Relaxed surfaces of Al3Si3La2O5Th2 (R-3m)

Miller indices refer to the conventional cell with roughly a = 4.1 Å, c = 112.8 Å. A slab's termination, or an adsorbate's site, needn't be the most stable one. Unless it was free, the lattice is the bulk crystal's, which may come from another functional.

A (0 1 -1 14) slab (24 Al, 16 La, 40 O, 24 Si and 16 Th atoms), relaxed in r2SCAN with the first 52 atoms held:
120
Lattice="4.0779 0 0 0 41.3035 0 0 0 27.8641" pbc="T T F"
O 2.039 3.946 11.453
O 0 7.303 11.63
O 2.039 10.619 11.789
Al 2.039 16.458 11.763
Si 0 31.397 11.844
La 0 37.419 11.897
La 2.039 29.117 12.136
Si 2.039 34.899 12.084
Th 2.039 40.725 12.052
Th 0 2.77 12.225
Si 2.039 23.367 12.201
Th 2.039 6.124 12.401
Si 0 26.83 12.425
Si 0 15.298 12.541
La 0 21.08 12.49
Th 0 9.472 12.574
La 2.039 12.778 12.729
Si 2.039 18.8 12.782
O 0 39.578 12.837
Al 0 33.739 12.863
O 2.039 1.59 12.996
O 0 4.948 13.173
Al 2.039 25.708 13.22
O 2.039 8.295 13.345
O 0 11.696 13.542
Al 0 17.656 13.568
Al 0 31.132 14.296
O 0 37.093 14.323
O 2.039 40.493 14.519
Al 2.039 23.08 14.644
O 0 2.537 14.691
O 2.039 5.894 14.868
O 0 9.21 15.027
Al 0 15.049 15.001
Si 2.039 29.988 15.082
La 2.039 36.01 15.135
Si 0 33.49 15.323
Th 0 39.316 15.29
Si 0 21.958 15.439
La 0 27.708 15.374
Th 2.039 1.36 15.463
Th 0 4.715 15.639
La 2.039 19.671 15.728
Si 2.039 25.421 15.663
Th 2.039 8.063 15.812
Si 2.039 13.889 15.78
La 0 11.369 15.967
Si 0 17.391 16.02
Al 2.039 32.33 16.101
O 2.039 38.169 16.075
O 0 0.181 16.234
O 2.039 3.538 16.411
Al 0 34.113 8.091
O 0 40.009 8.07
O 2.039 2.019 8.211
O 0 5.321 8.4
Al 2.039 26.059 8.454
Si 2.039 32.873 8.46
O 2.039 8.656 8.575
La 2.039 38.945 8.64
O 0 11.943 8.73
Si 0 36.411 8.689
Al 0 17.914 8.843
Si 0 24.849 8.841
Th 0 0.832 8.942
Si 2.039 28.425 8.916
La 0 30.668 8.92
Th 2.039 4.135 9.095
Si 2.039 16.663 9.22
Th 0 7.459 9.275
Si 0 20.306 9.269
La 2.039 22.604 9.283
Th 2.039 10.782 9.445
La 0 14.064 9.555
Al 2.039 35.299 9.617
O 2.039 41.028 9.707
O 0 2.994 9.872
Al 0 27.324 9.945
O 2.039 6.326 10.039
O 0 9.652 10.21
O 2.039 13.091 10.346
Al 2.039 19.221 10.299
Al 2.039 32.583 10.985
O 2.039 38.512 11.061
O 0 0.601 11.296
Al 0 24.522 11.339
Al 0 24.266 16.525
O 0 6.884 16.569
O 2.039 10.276 16.803
Al 2.039 16.205 16.879
O 2.039 35.697 17.518
Al 2.039 29.567 17.565
O 0 39.136 17.654
O 2.039 1.159 17.825
Al 0 21.464 17.919
O 0 4.491 17.992
O 2.039 7.76 18.157
Al 2.039 13.489 18.247
La 0 34.724 18.309
Th 2.039 38.006 18.419
Th 0 0.026 18.589
La 2.039 26.184 18.581
Si 0 28.482 18.596
Si 2.039 32.125 18.644
Th 2.039 3.35 18.769
Th 0 6.653 18.922
La 0 18.121 18.944
Si 2.039 20.363 18.948
Si 0 23.939 19.023
Al 0 30.874 19.021
O 0 36.846 19.134
La 2.039 9.843 19.224
Si 0 12.377 19.175
O 2.039 40.132 19.289
Si 2.039 15.915 19.404
Al 2.039 22.729 19.41
O 0 2.164 19.464
O 2.039 5.466 19.653
O 0 8.779 19.794
Al 0 14.675 19.773

A (0 1 -1 11) slab (24 Al, 16 La, 40 O, 24 Si and 16 Th atoms), relaxed in r2SCAN with the first 46 atoms held:
120
Lattice="4.0779 0 0 2.0389 40.0256 0 0 0 28.9489" pbc="T T F"
O 4.078 10.381 12.086
Si 2.039 28.645 12.11
O 2.039 6.976 12.166
Si 4.078 25.134 12.154
La 2.039 22.637 12.544
Al 2.039 1.033 12.622
Th 4.078 19.33 12.657
Th 2.039 15.979 12.756
Th 2.039 9.27 12.95
Th 4.078 12.621 12.852
Al 4.078 27.568 12.986
La 4.078 5.963 13.063
O 4.078 21.625 13.442
Si 2.039 3.466 13.454
O 2.039 18.219 13.521
Si 2.039 39.981 13.498
O 4.078 14.869 13.62
Al 2.039 33.061 13.62
O 2.039 11.508 13.715
O 4.078 8.191 13.825
La 4.078 37.732 13.973
Al 4.078 2.372 14.324
Si 2.039 35.477 14.446
Si 4.078 32.007 14.503
Al 4.078 25.085 14.625
La 2.039 29.751 14.976
O 4.078 19.267 15.124
O 2.039 15.949 15.234
O 4.078 12.589 15.329
Al 4.078 34.423 15.329
O 2.039 9.239 15.427
O 4.078 5.833 15.507
Si 2.039 23.992 15.495
Si 4.078 27.502 15.451
La 4.078 21.495 15.886
Th 2.039 18.188 15.999
Al 2.039 39.916 15.963
Th 4.078 14.837 16.097
Th 2.039 11.479 16.193
Th 4.078 8.128 16.292
Al 2.039 26.425 16.327
La 2.039 4.82 16.405
Si 4.078 2.324 16.795
O 2.039 20.482 16.783
Si 4.078 38.839 16.839
O 4.078 17.077 16.863
Si 4.078 34.62 7.732
Al 4.078 27.527 8.245
La 2.039 32.375 8.236
Si 4.078 29.954 8.471
O 4.078 21.485 8.63
O 2.039 18.19 8.738
Si 2.039 26.271 8.669
Al 2.039 35.838 8.651
O 4.078 14.849 8.834
O 2.039 11.537 8.915
O 4.078 8.216 9.049
La 4.078 23.669 9.272
Th 2.039 20.378 9.43
Al 4.078 2.323 9.544
Th 4.078 17.048 9.533
Th 2.039 13.719 9.624
Al 2.039 28.945 9.581
La 2.039 7.202 9.701
Th 4.078 10.412 9.735
Si 4.078 4.67 9.952
Si 2.039 1.112 10.055
O 2.039 22.766 10.142
Al 4.078 34.259 10.193
O 4.078 19.311 10.287
O 2.039 15.982 10.384
O 4.078 12.65 10.486
La 2.039 38.877 10.537
O 2.039 9.366 10.589
Si 4.078 36.703 10.878
Al 2.039 3.631 10.966
Si 2.039 33.217 11.148
Al 2.039 26.25 11.198
La 4.078 30.939 11.581
O 2.039 20.402 11.771
O 4.078 17.073 11.896
Al 2.039 35.694 11.947
O 2.039 13.72 11.992
O 2.039 13.738 16.956
Al 4.078 31.79 17.002
O 4.078 10.385 17.053
O 2.039 7.055 17.178
La 2.039 36.544 17.368
Al 2.039 1.208 17.751
Si 4.078 34.267 17.801
Al 2.039 23.827 17.983
Si 2.039 30.78 18.071
O 2.039 18.092 18.36
La 4.078 28.607 18.412
O 4.078 14.808 18.463
O 2.039 11.475 18.565
O 4.078 8.146 18.662
O 2.039 4.692 18.807
Al 2.039 33.225 18.755
Si 2.039 26.346 18.894
Si 4.078 22.788 18.997
Th 4.078 17.046 19.214
La 2.039 20.256 19.248
Th 2.039 13.739 19.325
Th 4.078 10.41 19.416
Al 4.078 25.135 19.405
Al 4.078 38.538 19.367
Th 2.039 7.08 19.519
La 4.078 3.789 19.677
O 4.078 19.242 19.9
O 2.039 15.921 20.034
O 4.078 12.608 20.115
O 2.039 9.268 20.211
Si 2.039 1.187 20.28
O 4.078 5.973 20.319
Al 4.078 31.645 20.298
Si 2.039 37.53 20.478
La 4.078 35.109 20.713
Al 2.039 39.957 20.704
Si 2.039 32.864 21.217

A (0001) slab (6 Al, 4 La, 10 O, 6 Si and 4 Th atoms), relaxed in r2SCAN with the first 21 atoms held:
30
Lattice="4.0779 0 0 -2.0389 3.5315 0 0 0 51.8265" pbc="T T F"
O 0 0 12.468
O 0 2.354 14.072
Th 0 0 14.843
O 2.039 1.177 15.617
O 0 0 17.211
Th 2.039 1.177 17.983
O 0 2.354 18.721
O 2.039 1.177 20.407
La 0 2.354 21.075
Si 0 0 23.311
Al 2.039 1.177 24.065
Al 0 0 25.883
Si 2.039 1.177 26.619
La 0 2.354 28.593
Si 0 0 30.574
Al 2.039 1.177 31.286
Al 0 0 33.128
Si 2.039 1.177 33.839
La 0 2.354 35.821
Si 0 0 37.795
Al 2.039 1.177 38.531
O 0 0 7.903
Th 2.039 1.177 8.589
O 0 2.354 9.378
O 2.039 1.177 10.897
Th 0 2.354 11.694
Al 0 0 40.353
Si 2.039 1.177 41.098
La 0 2.354 43.322
O 0 0 43.868

A (01-18) slab (18 Al, 12 La, 30 O, 18 Si and 12 Th atoms), relaxed in r2SCAN with the first 36 atoms held:
90
Lattice="4.0779 0 0 0 39.0264 0 0 0 27.4391" pbc="T T F"
O 0 7.975 11.833
Si 0 27.354 11.8
Si 2.039 3.235 11.868
Si 2.039 23.86 12.144
O 0 19.121 12.179
Si 0 38.768 12.212
O 2.039 15.825 12.572
La 0 21.406 12.747
Al 0 2.22 12.828
Al 2.039 26.356 12.765
Al 0 31.883 12.926
La 2.039 36.568 12.878
O 0 12.485 12.955
Th 2.039 18.121 13.143
O 2.039 9.156 13.34
Th 0 14.79 13.528
Si 0 34.361 13.542
O 0 5.77 13.711
O 2.039 20.474 13.728
Th 2.039 11.453 13.911
Si 2.039 30.909 13.897
O 0 17.088 14.099
Th 0 8.123 14.296
O 2.039 13.758 14.484
Al 2.039 33.387 14.513
Al 2.039 24.023 14.611
La 0 28.702 14.561
La 2.039 4.837 14.692
Al 0 38.914 14.674
O 0 10.418 14.867
Si 2.039 26.502 15.227
Si 0 2.383 15.295
O 2.039 7.122 15.26
O 2.039 18.269 15.606
Si 0 23.008 15.571
Si 2.039 37.916 15.639
Al 0 1.829 8.133
Si 0 4.191 8.209
Si 2.039 0.549 8.612
O 2.039 19.938 8.951
Al 2.039 3.327 9.325
O 0 16.653 9.321
La 0 37.589 9.417
La 2.039 22.117 9.487
O 2.039 13.331 9.709
Al 2.039 32.887 9.788
Si 2.039 35.302 9.834
Th 0 18.857 9.85
O 0 10.051 10.057
Th 2.039 15.557 10.222
O 0 21.327 10.325
Si 0 31.75 10.398
O 2.039 6.729 10.493
Th 0 12.25 10.593
O 2.039 17.902 10.77
Th 2.039 8.953 10.961
Al 0 24.859 11.012
Al 0 34.391 11.012
Al 2.039 0.812 11.142
La 0 5.755 11.114
O 0 14.597 11.151
La 2.039 29.55 11.162
O 2.039 11.272 11.549
O 0 14.972 15.89
O 2.039 11.647 16.288
La 2.039 20.488 16.325
Al 0 25.431 16.297
La 0 35.72 16.277
Al 2.039 1.384 16.427
Al 2.039 30.879 16.427
Th 0 17.29 16.478
O 0 8.342 16.67
Th 2.039 13.994 16.847
O 0 19.514 16.947
Si 2.039 33.52 17.041
O 2.039 4.916 17.114
Th 0 10.687 17.217
O 2.039 16.192 17.382
Th 2.039 7.386 17.589
Si 0 29.968 17.605
O 0 12.913 17.73
Al 0 32.383 17.651
La 0 4.126 17.952
La 2.039 27.681 18.022
O 2.039 9.59 18.118
Al 0 22.916 18.114
O 0 6.305 18.488
Si 0 25.694 18.827
Si 2.039 22.052 19.23
Al 2.039 24.415 19.307
